Relaxed structures from a DFT study of Cu substituting for Ru at the coincidence interface of RuAl(110) with N-terminated TiN(111)

They can include metastable forms and reference structures, such as a clean host or a free molecule. Learned potentials proposed many of the starting structures, and made any amorphous part.

A slab (Al78CuN84Ru77Ti63), relaxed in r2SCAN with the first 68 atoms held:
303
Lattice="-2.9827 8.4365 0 -17.8964 -4.2182 0 0 0 32.23" pbc="T T F"
Ti -1.321 0.802 12.336
Ti -6.276 -0.769 12.412
Ti -9.238 -0.168 12.442
Ti -15.205 1.019 12.412
Ti -4.257 1.421 12.355
Ti -18.213 1.636 12.414
Ti -8.235 4.855 12.425
Ti -11.225 5.445 12.398
Ti -3.301 6.458 12.401
Ti -11.24 -2.417 12.469
Ti -17.233 -1.185 12.519
Ti -12.188 0.432 12.473
Ti -7.21 2.055 12.483
Ti -10.185 2.658 12.524
Ti -13.209 3.204 12.53
Ti -16.2 3.789 12.487
Ti -5.223 4.242 12.515
Ti -19.212 4.401 12.464
Ti -6.272 7.06 12.455
Ti -14.247 -1.791 12.582
Ti -2.273 3.633 12.556
N -3.921 3.05 13.396
N -17.866 3.3 13.392
N -6.909 3.782 13.394
N -1.998 5.39 13.387
N -2.969 8.17 13.4
N -2.942 0.342 13.499
N -0.981 2.365 13.473
N -14.887 2.618 13.476
N -9.933 4.431 13.505
N -4.916 5.973 13.455
N -12.853 -2.908 13.636
N -15.898 -2.361 13.563
N -10.828 -0.698 13.597
N -16.986 0.495 13.564
N -5.899 0.877 13.577
N -8.864 1.602 13.601
N -11.845 2.06 13.577
N -12.892 4.904 13.593
N -7.933 -1.406 13.687
N -13.88 -0.031 13.684
N -7.905 6.545 13.69
Ru -12.301 -0.96 15.003
Ru -15.267 -0.964 15.062
Ru -9.402 -0.799 15.101
Ru -6.415 -0.804 15.058
Al -1.974 1.276 15.077
Ru -9.4 3.31 15.141
Ru -12.399 3.364 15.148
Al -10.833 5.459 15.139
Al -16.813 -3.007 15.232
Ru -18.279 -0.886 15.155
Al -13.861 1.266 15.199
Al -10.934 1.277 15.225
Ru -6.46 3.392 15.242
Ru -6.472 7.604 15.171
Al -13.825 -3.034 15.338
Al -16.813 1.253 15.299
Al -7.927 1.266 15.298
Al -4.974 1.277 15.258
Ru -18.278 3.332 15.291
Ru -3.528 3.348 15.3
Ru -15.349 3.351 15.258
Al -13.794 5.417 15.286
Al -1.943 5.439 15.27
Al -7.901 5.463 15.307
Al -4.966 5.511 15.307
Ru -3.383 7.598 15.253
Cu -14.196 -1.764 5.53
N -12.905 -2.888 6.505
N -15.835 -2.294 6.487
N -7.933 -1.294 6.539
N -13.877 -0.1 6.514
N -2.953 0.319 6.498
N -16.848 0.51 6.546
N -5.947 0.919 6.519
N -8.925 1.519 6.548
N -0.943 2.528 6.508
N -3.945 3.129 6.508
N -17.846 3.332 6.547
N -6.936 3.728 6.521
N -9.924 4.324 6.541
N -1.948 5.336 6.51
N -4.939 5.941 6.504
N -7.932 6.539 6.516
N -2.935 8.158 6.5
N -10.911 -0.69 6.569
N -11.902 2.113 6.559
N -14.871 2.723 6.55
N -12.905 4.932 6.551
Ti -4.605 7.643 7.24
Ti -17.515 -2.8 7.255
Ti -9.567 -1.809 7.313
Ti -4.615 -0.193 7.255
Ti -18.532 0.007 7.282
Ti -7.592 0.407 7.298
Ti -10.56 1.019 7.333
Ti -13.545 1.607 7.316
Ti -2.615 2.018 7.25
Ti -16.524 2.214 7.309
Ti -5.603 2.62 7.271
Ti -19.526 2.811 7.267
Ti -8.585 3.222 7.296
Ti -11.571 3.818 7.313
Ti -14.551 4.426 7.305
Ti -3.618 4.827 7.267
Ti -6.598 5.428 7.267
Ti -9.581 6.027 7.281
Ti -12.502 -1.188 7.393
Ti -15.569 -0.57 7.369
Ti -17.531 4.973 7.393
N -11.249 -2.385 8.841
N -17.178 -1.185 8.815
N -6.275 -0.771 8.809
N -9.257 -0.168 8.84
N -1.29 0.831 8.783
N -15.202 1.015 8.839
N -4.282 1.433 8.792
N -18.18 1.623 8.822
N -7.263 2.036 8.825
N -10.247 2.632 8.844
N -13.22 3.233 8.844
N -2.27 3.646 8.789
N -16.199 3.846 8.828
N -5.272 4.248 8.79
N -19.177 4.449 8.804
N -8.262 4.843 8.809
N -11.248 5.446 8.828
N -3.269 6.452 8.788
N -6.27 7.054 8.79
N -14.21 -1.791 8.866
N -12.237 0.418 8.851
Ti -2.966 0.284 9.875
Ti -5.958 0.9 9.933
Ti -0.968 2.505 9.916
Ti -3.954 3.103 9.934
Ti -9.912 4.327 9.946
Ti -1.951 5.31 9.927
Ti -4.97 5.923 9.927
Ti -7.962 6.531 9.938
Ti -2.921 8.121 9.877
Ti -12.882 -2.905 10.016
Ti -15.854 -2.311 9.996
Ti -7.937 -1.311 9.965
Ti -10.866 -0.713 9.998
Ti -13.845 -0.13 10.003
Ti -16.845 0.491 9.955
Ti -8.91 1.512 9.998
Ti -11.899 2.106 9.995
Ti -14.873 2.704 9.973
Ti -17.839 3.285 9.955
Ti -6.924 3.719 9.95
Ti -12.903 4.932 9.972
N -17.524 -2.857 11.132
N -2.614 1.969 11.117
N -19.53 2.786 11.121
N -3.613 4.774 11.131
N -6.595 5.405 11.146
N -4.626 7.589 11.107
N -9.574 -1.84 11.207
N -15.541 -0.675 11.237
N -4.614 -0.253 11.156
N -18.525 -0.068 11.171
N -7.584 0.371 11.209
N -10.567 0.98 11.226
N -13.549 1.548 11.212
N -16.536 2.158 11.176
N -5.601 2.583 11.155
N -8.592 3.197 11.186
N -11.57 3.768 11.201
N -14.53 4.356 11.218
N -17.511 4.99 11.202
N -9.571 6.002 11.163
N -12.559 -1.253 11.255
Ru -12.371 1.202 17.228
Ru -0.469 1.233 17.236
Ru -3.414 1.261 17.247
Ru -9.419 5.467 17.225
Ru -15.367 -2.991 17.286
Al -16.831 -0.886 17.317
Al -13.866 -0.892 17.311
Al -10.893 -0.877 17.329
Al -7.874 -0.868 17.343
Al -4.926 -0.861 17.338
Ru -18.328 1.232 17.277
Ru -15.32 1.202 17.252
Ru -9.408 1.204 17.277
Ru -6.418 1.234 17.289
Al -13.825 3.343 17.317
Al -10.877 3.336 17.272
Al -7.937 3.341 17.341
Al -1.889 3.352 17.338
Ru -3.435 5.45 17.285
Ru -15.326 5.468 17.303
Ru -12.342 5.484 17.253
Ru -6.436 5.463 17.317
Al -4.964 7.566 17.327
Al -19.858 3.339 17.376
Al -16.819 3.341 17.389
Al -4.947 3.355 17.413
Al -16.859 -2.983 19.399
Al -13.869 -2.991 19.419
Ru -18.331 -0.872 19.425
Ru -15.351 -0.879 19.408
Ru -12.377 -0.878 19.418
Ru -9.392 -0.877 19.423
Ru -6.407 -0.87 19.421
Al -16.836 1.236 19.402
Al -13.857 1.233 19.398
Al -10.891 1.229 19.398
Al -7.91 1.232 19.413
Al -4.909 1.242 19.399
Al -1.936 1.24 19.384
Ru -18.343 3.35 19.438
Ru -15.339 3.34 19.426
Ru -12.358 3.339 19.385
Ru -9.408 3.339 19.4
Ru -6.431 3.339 19.442
Ru -3.416 3.344 19.436
Al -13.841 5.447 19.407
Al -10.876 5.455 19.398
Al -7.928 5.453 19.404
Al -4.923 5.451 19.416
Al -1.93 5.458 19.412
Ru -6.414 7.567 19.423
Ru -3.441 7.57 19.431
Al -16.836 -0.878 21.536
Al -13.875 -0.882 21.535
Al -10.879 -0.877 21.523
Al -7.899 -0.873 21.524
Al -4.922 -0.871 21.528
Ru -18.333 1.232 21.526
Ru -15.353 1.235 21.523
Ru -12.374 1.228 21.521
Ru -9.394 1.232 21.526
Ru -6.409 1.237 21.53
Ru -3.43 1.241 21.523
Ru -0.45 1.236 21.518
Al -19.827 3.346 21.537
Al -16.848 3.345 21.531
Al -13.847 3.338 21.512
Al -10.887 3.339 21.513
Al -7.919 3.344 21.524
Al -4.92 3.349 21.524
Al -1.932 3.351 21.53
Ru -15.348 5.452 21.52
Ru -12.364 5.451 21.524
Ru -9.397 5.454 21.53
Ru -6.422 5.453 21.527
Ru -3.429 5.456 21.527
Al -4.928 7.563 21.53
Ru -15.36 -2.986 21.558
Al -16.871 -2.981 23.626
Al -13.843 -2.987 23.622
Ru -18.344 -0.878 23.615
Ru -12.367 -0.883 23.612
Ru -9.384 -0.873 23.618
Ru -6.411 -0.872 23.621
Al -16.844 1.234 23.638
Al -13.852 1.234 23.632
Al -10.883 1.23 23.626
Al -7.899 1.236 23.633
Al -4.92 1.236 23.639
Al -1.946 1.238 23.618
Ru -15.346 3.345 23.608
Ru -12.365 3.342 23.615
Ru -9.396 3.34 23.616
Ru -6.415 3.347 23.616
Ru -3.437 3.347 23.621
Al -13.852 5.451 23.616
Al -10.883 5.453 23.642
Al -7.91 5.453 23.636
Al -4.925 5.457 23.624
Al -1.945 5.451 23.631
Ru -6.419 7.563 23.619
Ru -3.434 7.569 23.614
Ru -15.354 -0.889 23.685
Ru -18.34 3.355 23.682
Al -10.867 -0.858 25.698
Al -7.904 -0.877 25.708
Al -4.917 -0.873 25.708
Al -16.923 -0.819 25.694
Al -13.787 -0.84 25.692
Ru -15.335 1.196 25.727
Ru -12.344 1.247 25.734
Ru -9.388 1.24 25.725
Ru -6.409 1.231 25.731
Ru -3.418 1.239 25.729
Ru -0.487 1.239 25.702
Ru -18.357 1.28 25.726
Al -19.911 3.31 25.692
Al -16.771 3.293 25.689
Al -13.854 3.313 25.698
Al -7.904 3.342 25.706
Al -4.929 3.329 25.706
Al -10.876 3.358 25.706
Al -1.944 3.378 25.701
Ru -15.316 5.447 25.698
Ru -6.417 5.442 25.724
Ru -3.457 5.439 25.73
Ru -12.385 5.45 25.73
Ru -9.395 5.456 25.735
Al -4.937 7.543 25.699
